Relaxed structures from a DFT study of an N vacancy near the interface of Si3N4 on the polar faces of GaN

They can include metastable forms and reference structures, such as a clean host or a free molecule. Learned potentials proposed many of the starting structures, and made any amorphous part.

A periodic cell (Ga150H42N291Si100, net moment 1 μB), relaxed in HSE06:
583
Lattice="11.0371 11.4701 0 -11.9201 11.4701 0 -0.2932 -0.2245 23.9293" pbc="T T T"
H -4.251 10.315 0.029
H 7.253 10.31 0.015
N -1.749 12.714 0.439
N 0.036 6.638 0.538
N 9.726 12.716 0.453
N -0.403 18.105 0.537
N -2.292 4.419 0.69
N -2.726 15.894 0.665
N -5.775 16.463 0.75
N 0.77 3.579 0.841
N 2.172 8.864 0.835
N -0.935 9.643 0.79
N -7.156 11.107 0.796
N 4.314 11.091 0.767
N -4.915 13.445 0.814
N 6.559 13.444 0.815
N -8.065 14.203 0.84
N 3.404 14.188 0.832
N 0.329 15.042 0.827
N 5.696 16.459 0.767
N 1.734 20.339 0.843
N -1.37 21.118 0.791
N 3.063 5.785 0.881
N -3.169 7.366 0.931
N -6.207 8.089 0.904
N 5.273 8.085 0.895
N -10.224 11.916 0.858
N 1.252 11.907 0.855
N 2.621 17.255 0.881
N -3.604 18.84 0.917
N -4.054 10.412 1.013
N 7.426 10.41 1.003
Ga -3.169 13.982 1.246
Ga -2.241 10.98 1.317
Ga 9.238 10.979 1.321
Ga 8.3 13.982 1.264
Ga -1.775 19.321 1.349
Ga 0.412 1.692 1.367
Ga -0.524 4.885 1.42
Ga 4.761 6.269 1.413
Ga 1.786 7.036 1.368
Ga -1.339 7.848 1.354
Ga 0.846 10.188 1.393
Ga 6.096 11.747 1.448
Ga 2.943 12.375 1.448
Ga -0.029 13.157 1.358
Ga 5.254 14.649 1.411
Ga -6.214 14.657 1.409
Ga -0.959 16.352 1.409
Ga 4.317 17.74 1.421
Ga 1.348 18.509 1.369
Ga 0.408 21.665 1.399
Ga 2.591 4.094 1.472
Ga -3.63 5.572 1.465
Ga 3.923 9.344 1.491
Ga -7.553 9.351 1.5
Ga -5.374 11.755 1.467
Ga -8.535 12.388 1.458
Ga 2.149 15.559 1.462
Ga -4.063 17.045 1.45
Ga -4.472 8.624 1.567
Ga 7.007 8.623 1.557
N 0.358 1.748 3.341
N -2.678 2.511 3.275
N -0.51 4.837 3.341
N -1.371 7.849 3.315
N -2.256 10.943 3.298
N 9.223 10.944 3.299
N -0.083 13.216 3.334
N -3.116 13.983 3.265
N -0.948 16.308 3.331
N -1.809 19.322 3.31
N 2.572 4.005 3.412
N -3.601 5.554 3.384
N 4.82 6.321 3.383
N 1.692 7.093 3.353
N -7.565 9.37 3.419
N 3.913 9.368 3.409
N 0.816 10.126 3.365
N -5.381 11.672 3.414
N 6.095 11.669 3.4
N -8.441 12.425 3.408
N 3.039 12.421 3.4
N -6.261 14.738 3.368
N 5.216 14.735 3.37
N 2.132 15.475 3.405
N -4.039 17.026 3.371
N 4.378 17.792 3.39
N 1.254 18.566 3.354
N 0.377 21.6 3.369
N -4.472 8.617 3.47
N 7.008 8.617 3.459
Ga 0.804 3.514 4.003
Ga -2.265 4.272 3.989
Ga 3.027 5.811 3.981
Ga -0.05 6.605 4.021
Ga -3.125 7.338 4.024
Ga 2.125 8.864 4.021
Ga -0.946 9.65 3.978
Ga -4.018 10.431 4.014
Ga 7.459 10.432 4.009
Ga -10.234 11.928 3.992
Ga 1.245 11.924 3.983
Ga -1.825 12.711 3.989
Ga 9.652 12.712 3.997
Ga -4.901 13.474 3.959
Ga 6.573 13.469 3.961
Ga -8.014 14.21 4.031
Ga 3.463 14.206 4.027
Ga 0.365 14.984 3.994
Ga -2.704 15.744 3.977
Ga -5.812 16.506 4.018
Ga 5.663 16.503 4.026
Ga 2.586 17.28 3.982
Ga -0.49 18.076 4.016
Ga -3.564 18.81 4.016
Ga 1.684 20.337 4.027
Ga -1.387 21.123 3.979
Ga -6.246 8.088 4.064
Ga 5.233 8.088 4.056
Ga -7.131 11.163 4.062
Ga 4.348 11.161 4.056
N -2.264 4.273 5.939
N 3.02 5.804 5.946
N -0.952 9.644 5.938
N -4.912 13.457 5.93
N 6.567 13.456 5.932
N 0.368 14.981 5.949
N -2.704 15.745 5.929
N 2.581 17.275 5.948
N -1.393 21.118 5.937
N -1.386 1.223 5.958
N 0.807 3.509 5.958
N -0.068 6.581 5.966
N -3.136 7.341 5.965
N -6.252 8.095 5.998
N 5.227 8.095 5.988
N -9.349 8.876 5.974
N 2.13 8.873 5.968
N -4.024 10.411 5.965
N 7.454 10.414 5.958
N -7.136 11.158 6.004
N 4.345 11.159 5.997
N -10.233 11.927 5.964
N 1.247 11.926 5.956
N -1.828 12.691 5.952
N -8.018 14.212 5.979
N 3.463 14.211 5.976
N -5.804 16.502 5.958
N 5.675 16.501 5.966
N -0.507 18.054 5.962
N -3.577 18.815 5.956
Ga 0.377 1.729 6.63
Ga -2.716 2.489 6.595
Ga 2.575 4.022 6.601
Ga -0.501 4.786 6.598
Ga -3.594 5.549 6.573
Ga 4.782 6.299 6.595
Ga 1.71 7.083 6.595
Ga -1.377 7.875 6.608
Ga -4.475 8.622 6.585
Ga 7.003 8.627 6.578
Ga -7.585 9.369 6.619
Ga 3.894 9.371 6.61
Ga 0.808 10.149 6.616
Ga -10.673 10.15 6.625
Ga -2.263 10.909 6.612
Ga 9.214 10.911 6.616
Ga -5.36 11.677 6.601
Ga 6.119 11.678 6.604
Ga -8.476 12.434 6.625
Ga 3.006 12.434 6.62
Ga -0.062 13.2 6.617
Ga -3.157 13.961 6.581
Ga -6.247 14.713 6.59
Ga 5.234 14.711 6.597
Ga 2.137 15.492 6.596
Ga -0.94 16.258 6.586
Ga -4.036 17.023 6.56
Ga 4.344 17.767 6.604
Ga 1.272 18.555 6.595
Ga -1.817 19.35 6.603
N -2.721 2.489 8.546
N -0.492 4.784 8.549
N -3.601 5.557 8.51
N 4.782 6.282 8.54
N 1.71 7.082 8.536
N -4.486 8.62 8.53
N 6.992 8.627 8.52
N 3.886 9.354 8.547
N -3.166 13.958 8.533
N -6.258 14.7 8.54
N 5.226 14.701 8.548
N -0.931 16.256 8.538
N -4.045 17.029 8.496
N 1.275 18.555 8.539
N 0.384 1.72 8.601
N 2.571 4.012 8.558
N -6.69 6.283 8.55
N -1.376 7.896 8.558
N -7.592 9.35 8.559
N -10.671 10.142 8.596
N 0.81 10.141 8.585
N -2.269 10.902 8.573
N 9.208 10.905 8.571
N -5.375 11.657 8.563
N 6.104 11.662 8.562
N -8.478 12.429 8.579
N 3.001 12.432 8.572
N -0.058 13.193 8.587
N 2.136 15.483 8.553
N -1.815 19.374 8.552
Ga -2.277 4.289 9.142
Ga -0.06 6.592 9.146
Ga -3.149 7.344 9.133
Ga -6.249 8.075 9.149
Ga 5.227 8.078 9.133
Ga -2.719 15.762 9.116
Ga -5.8 16.481 9.148
Ga -0.5 18.068 9.131
Ga -3.591 18.822 9.112
Ga -1.397 1.215 9.217
Ga 0.826 3.505 9.244
Ga -5.352 5.009 9.167
Ga 3.007 5.794 9.198
Ga -9.354 8.858 9.228
Ga 2.129 8.854 9.218
Ga -4.039 10.39 9.194
Ga 7.442 10.398 9.206
Ga -7.163 11.135 9.179
Ga 4.318 11.138 9.178
Ga -1.836 12.691 9.19
Ga -4.932 13.442 9.185
Ga 6.551 13.442 9.201
Ga -8.029 14.214 9.213
Ga 3.456 14.213 9.218
Ga 0.394 14.977 9.23
Ga 2.572 17.262 9.197
Ga -0.936 9.671 9.285
Ga -10.219 11.904 9.285
Ga 1.261 11.905 9.272
Ga -1.388 21.155 9.302
N -3.143 7.361 11.048
N -2.729 15.791 11.039
N -3.586 18.834 11.026
N -1.414 1.222 11.148
N -2.284 4.324 11.066
N -5.34 4.972 11.119
N 2.995 5.791 11.143
N -0.068 6.621 11.066
N -6.241 8.037 11.088
N 5.231 8.032 11.066
N -7.203 11.08 11.116
N 4.272 11.085 11.11
N -1.863 12.701 11.132
N -5.79 16.44 11.098
N 2.566 17.26 11.141
N -0.507 18.094 11.051
N 0.82 3.514 11.239
N -9.346 8.83 11.194
N 2.136 8.823 11.176
N -4.056 10.381 11.166
N 7.421 10.388 11.165
N 1.26 11.884 11.242
N -4.936 13.418 11.154
N 6.552 13.423 11.168
N -8.033 14.213 11.169
N 3.453 14.215 11.171
N 0.389 14.988 11.225
N -0.934 9.728 11.32
N -10.206 11.877 11.266
N -1.388 21.211 11.331
Ga -0.964 16.319 11.622
Ga -2.698 2.541 11.724
Ga -0.525 4.852 11.666
Ga -3.608 5.602 11.733
Ga -6.683 6.237 11.714
Ga 4.788 6.239 11.697
Ga -1.396 7.882 11.741
Ga -4.487 8.571 11.715
Ga 6.983 8.583 11.68
Ga 3.923 9.275 11.739
Ga -5.45 11.615 11.721
Ga 6.028 11.62 11.737
Ga -3.155 14.017 11.69
Ga -4.057 17.075 11.686
Ga -1.839 19.364 11.711
Ga 1.666 7.043 11.817
Ga -7.557 9.271 11.753
Ga -0.09 13.172 11.837
Ga -6.263 14.674 11.767
Ga 5.223 14.671 11.783
Ga 1.234 18.506 11.799
Ga 0.345 1.694 11.853
Ga 2.591 4.038 11.915
Ga -2.355 10.988 11.861
Ga -8.439 12.419 11.856
Ga 3.032 12.418 11.864
Ga 2.166 15.509 11.922
Ga -10.585 10.092 12.014
Ga 0.921 10.099 12
Ga 9.097 11.01 11.99
H 0.266 1.477 13.399
H -8.185 12.563 13.448
H 3.184 12.555 13.438
H -0.228 12.994 13.383
N -2.99 14.397 13.544
N -2.482 2.918 13.571
N -0.676 5.18 13.603
N -6.471 6.085 13.612
N 4.996 6.074 13.596
N -1.498 7.794 13.637
N 6.957 8.245 13.562
N -4.509 8.252 13.605
N -5.828 11.461 13.556
N 5.614 11.466 13.564
N -1.135 16.63 13.553
N -3.849 17.212 13.6
N -1.935 19.253 13.612
N -3.391 5.74 13.653
N 1.389 7.128 13.74
N 4.046 8.663 13.735
N 0.963 18.549 13.719
N 2.926 4.25 13.795
N -7.453 8.664 13.754
N 2.514 15.731 13.803
N 8.543 11.473 13.871
N -6.369 14.577 13.867
N 5.14 14.586 13.887
H -0.015 4.509 14.019
N -10.011 9.742 14.038
N 1.556 9.813 13.958
N -2.911 11.458 13.954
H -0.467 15.972 13.979
Si -2.315 4.537 14.102
H -7.251 9.594 14.148
H 4.266 9.599 14.108
H -5.401 14.829 14.096
H 6.111 14.84 14.1
Si -2.777 16.017 14.053
Si -3.548 18.853 14.092
Si -3.09 7.386 14.161
Si -6.002 7.595 14.203
Si 5.476 7.585 14.179
Si -0.661 18.259 14.203
Si -0.227 6.819 14.267
Si -7.394 16.092 14.342
Si 4.118 16.097 14.367
H 0.446 2.574 14.484
Si 2.371 8.337 14.475
H -2.17 10.964 14.499
H 0.021 14.125 14.47
Si 1.915 19.763 14.493
Si -4.537 11.172 14.633
Si 6.986 11.167 14.565
Si -6.343 12.785 14.581
Si 5.214 12.794 14.616
Si 8.443 13.078 14.669
Si -3.096 13.174 14.719
N 0.544 3.333 15.161
N 0.118 14.872 15.161
Si 2.15 3.878 15.263
H 9.752 10.356 15.259
Si 0.901 10.605 15.253
N -4.682 12.836 15.288
N 6.844 12.82 15.296
Si 1.745 15.374 15.275
Si -10.668 10.429 15.389
N 1.089 12.28 15.515
N -10.475 12.097 15.649
N -0.801 10.656 15.677
N -2.721 15.793 15.724
N -2.259 4.285 15.766
N -8.612 14.15 15.838
N -3.491 19.293 15.795
N 5.684 7.628 15.894
N -5.809 7.652 15.916
N -3.025 7.847 15.866
N -4.917 10.166 15.937
N 6.592 10.163 15.896
N -7.291 11.907 15.908
N 4.231 11.942 15.924
N -1.819 13.315 15.906
N 2.933 14.213 15.861
N -0.82 18.199 15.948
N -1.363 21.975 15.866
N -1.37 1.755 15.952
N -0.402 6.775 16.016
N -7.254 16.254 16.07
N 4.274 16.298 16.1
Si -0.865 3.391 16.184
N -8.691 8.031 16.184
N 2.795 8.042 16.166
Si -1.308 14.94 16.162
Si -0.536 12.284 16.279
Si -8.941 12.591 16.303
Si 2.593 12.649 16.287
H -2.9 16.585 16.321
Si -0.146 0.704 16.441
H -2.389 5.074 16.381
N 1.929 5.231 16.388
Si -4.456 8.581 16.444
Si 7.022 8.585 16.411
N 1.525 16.72 16.409
Si -2.101 19.043 16.743
Si -1.677 7.58 16.898
Si -7.125 7.94 16.908
Si 4.368 7.918 16.885
N 1.292 10.036 16.896
Si -6.234 10.856 16.931
Si 5.297 10.859 16.902
N -10.374 9.808 17.002
Si -7.43 14.767 16.959
Si 4.105 14.805 16.992
Si 0.477 5.73 17.149
H -5.534 13.5 17.05
H 5.986 13.516 17.051
Si 0.069 17.231 17.135
Si 3.426 5.371 17.189
Si 3.019 16.861 17.211
Si -0.361 10.206 17.296
N -7.289 9.582 17.548
N 4.26 9.568 17.513
N -0.412 4.188 17.615
Si 2.518 9.168 17.588
N -0.857 15.721 17.596
Si -0.945 21.39 17.633
Si -9.018 9.116 17.664
N -6.264 13.802 17.701
N 5.269 13.821 17.717
H -5.079 17.567 17.825
H -4.668 6.06 17.854
N -1.177 8.919 17.93
N 2.156 12.832 17.932
N -0.585 11.795 18.001
N -9.347 12.792 17.955
N -0.163 0.23 18.104
N -2.074 6.431 18.096
N 4.056 6.679 18.078
N 7.129 8.775 18.131
N -2.49 18.028 18.057
N 3.61 18.18 18.113
N 3.479 3.98 18.186
N -4.41 8.772 18.158
N -5.092 11.584 18.176
N 6.446 11.582 18.172
N 3.074 15.474 18.213
H 1.615 12.09 18.346
H -9.902 12.064 18.38
N 0.181 18.325 18.525
N 0.607 6.739 18.578
H 8.355 13.601 18.592
H -3.18 13.662 18.736
Si -3.546 6 18.805
Si -3.95 17.522 18.768
Si -4.115 10.366 18.879
Si 7.406 10.357 18.883
Si -9.242 14.183 18.947
Si 2.234 14.206 18.943
Si -1.828 15.396 19.043
N -1.828 2.215 19.136
Si -1.416 3.899 19.055
Si 5.501 12.745 19.14
Si -6.024 12.755 19.148
N -2.245 13.714 19.127
N -3.119 4.435 19.347
N 2.119 8.844 19.322
N -3.53 15.952 19.302
Si -1.312 18.067 19.326
Si -0.902 6.517 19.376
N -9.41 8.881 19.433
Si -1.549 12.172 19.416
Si -1.117 0.711 19.483
N -2.501 10.686 19.49
Si -1.367 9.306 19.63
N 9.003 10.675 19.576
Si -4.975 8.129 19.727
Si 6.527 8.136 19.7
Si 4.285 6.283 19.798
Si 3.837 17.754 19.828
Si 1.61 7.264 19.922
N 4.555 11.419 19.939
Si -1.63 20.925 19.862
N 1.324 3.03 19.984
N -6.926 11.404 19.979
N 0.843 14.511 19.955
N -0.953 16.526 20.029
Si 1.159 18.749 19.972
N -0.537 4.979 20.077
N -8.064 13.764 20.104
N 3.351 13.781 20.149
N 4.919 7.926 20.238
N -6.475 16.392 20.151
N 4.986 16.383 20.183
N -4.364 18.367 20.23
N 2.576 5.864 20.261
N -3.975 6.869 20.256
N -1.575 7.781 20.313
N -6.583 7.935 20.284
N -4.826 9.756 20.327
N 6.654 9.758 20.307
N -5.49 13.98 20.329
N 2.112 17.331 20.253
N -1.959 19.332 20.269
Si -4.364 4.05 20.443
N 5.954 13.958 20.359
Si -4.788 15.556 20.401
N -9.759 11.799 20.534
N 1.711 11.79 20.499
Si 1.139 4.664 20.613
N -0.016 9.896 20.571
Si 1.73 10.065 20.562
Si 0.692 16.139 20.606
Si -9.722 10.082 20.72
Si -6.995 14.85 20.741
Si -6.667 9.754 20.831
Si 4.802 9.752 20.783
Si -8.123 12.219 20.813
Si 3.345 12.208 20.793
Si 4.455 14.841 20.757
Si 0.701 13.075 21.045
N -0.406 21.369 21.033
Si 1.151 1.615 21.076
H -0.371 10.709 21.088
N -0.918 12.408 21.134
N -0.477 0.968 21.169
Si -3.172 18.89 21.438
Si -2.774 7.382 21.47
N 0.703 7.365 21.538
H 0.158 8.225 21.484
H -0.709 22.222 21.502
N 3.163 9.892 21.648
N 0.282 18.814 21.575
H -0.197 19.718 21.606
N -8.292 9.895 21.739
Si -4.185 10.104 21.919
Si 7.285 10.114 21.902
N -3.531 11.762 22.147
N -4.539 15.799 22.146
N -4.107 4.306 22.178
N 7.935 11.775 22.153
N 0.786 4.84 22.321
N -3.252 8.754 22.324
N 8.253 8.781 22.296
N 0.331 16.293 22.31
N -2.352 17.522 22.331
N -1.925 6.035 22.36
N -5.907 10.171 22.421
N 5.551 10.153 22.385
N -7.381 15.117 22.398
N 4.088 15.106 22.418
Si -1.668 1.283 22.531
N -1.347 3.052 22.539
H -4.333 12.296 22.495
H 7.128 12.313 22.485
N -7.818 12.429 22.486
N 3.647 12.408 22.469
Si -2.098 12.737 22.5
N 1.245 13.773 22.53
N -1.789 14.513 22.51
N 1.697 2.321 22.552
H -5.98 6.12 22.568
H 5.504 6.132 22.551
Si -0.159 6.243 22.641
Si -0.594 17.702 22.646
Si -2.503 4.409 22.845
Si -2.937 15.886 22.818
Si 4.071 10.829 22.946
Si -6.115 16.206 22.928
Si 5.353 16.193 22.946
Si -7.381 10.855 22.983
Si -8.471 13.896 23.05
Si 2.997 13.875 23.039
Si -0.053 14.819 23.036
Si 0.392 3.368 23.051
H 1.932 8.639 23.745
H -1.301 9.399 23.701
H -1.725 20.879 23.701
H -6.462 7.916 23.816
H 5.018 7.913 23.807
H -3.943 18.764 23.836
H 1.502 20.118 23.753
H -3.512 7.297 23.852
